Relaxed point defects in CdTe (Fm-3m)

Each is one defect in a periodic cell, named by the atoms that it adds and removes. Nearby atoms may have rearranged, and its site needn't be the most stable one. Unless it was free, the lattice is the bulk crystal's, which may come from another functional.

One Cd vacancy (Cd26Te27), relaxed in r2SCAN+rVV10:
53
Lattice="9.0662 0 -9.0662 0 -9.0662 -9.0662 -18.1325 18.1325 18.1325" pbc="T T T"
Te 5.956 -3.094 -12.061
Cd 3.007 -3.075 -12.043
Te 2.847 -3.085 -9.05
Cd -0.006 -3.538 -9.043
Cd 2.932 -0.105 -8.965
Te -0.006 -6.428 -8.864
Te 5.804 -0.169 -8.902
Te -0.006 -2.991 -6.079
Cd -3.028 -3.058 -6.013
Te -2.86 -0.02 -5.985
Te 2.847 -0.02 -5.985
Cd -3.02 2.973 -5.996
Te -0.006 2.974 -5.986
Cd 3.007 2.973 -5.996
Te 5.956 2.991 -5.977
Cd -0.006 -0.027 -5.532
Te -5.911 0.006 -3.064
Cd -6.084 2.963 -2.967
Cd -0.006 2.965 -2.969
Te -5.969 5.973 -2.995
Cd -3.02 5.992 -2.977
Te -0.006 5.981 -2.978
Cd -2.981 -0.056 -2.914
Te -2.88 2.924 -2.928
Te 2.867 2.924 -2.928
Te -0.006 -0.206 -2.642
Te -5.911 3.059 -0.011
Cd -6.088 5.995 0.034
Te -2.86 5.981 0.016
Cd -2.981 2.91 0.052
Cd -9.073 3.022 0.075
Te -9.073 5.827 0.091
Cd -2.945 8.961 0.101
Te -5.817 8.897 0.165
Cd -9.073 6.017 3.045
Cd -9.073 12.078 3.043
Te -12.14 5.961 3.101
Te -6.005 5.961 3.101
Cd -12.058 9.028 3.067
Cd -6.088 9.028 3.067
Te -5.969 12.057 3.089
Te -9.073 8.971 3.235
Te -9.073 12.215 5.913
Cd -9.073 8.987 6.04
Te -12.234 9.073 6.003
Cd -12.061 12.029 6.099
Cd -9.073 15.085 6.05
Cd -15.164 9.01 6.152
Te -9.073 9.289 8.839
Cd -15.164 11.976 9.118
Te -12.234 12.126 9.056
Cd -12.058 15.061 9.1
Cd -15.117 15.075 12.12
